Relaxed crystal structures

NbON (Pmmn), relaxed in r2SCAN+D4:
{"group": "Pmmn", "origin": 2, "cell": {"a": 3.177, "b": 3.849, "c": 5.905}, "sites": [["Nb", "2a", 0.25, 0.25, 0.1853], ["N", "2b", 0.25, 0.75, 0.0827], ["O", "2b", 0.25, 0.75, 0.6292]]}

TaNS (Pmmn), relaxed in r2SCAN+D4:
{"group": "Pmmn", "origin": 2, "cell": {"a": 3.301, "b": 3.925, "c": 8.118}, "sites": [["Ta", "2a", 0.25, 0.25, 0.1224], ["N", "2b", 0.25, 0.75, 0.048], ["S", "2b", 0.25, 0.75, 0.6644]]}
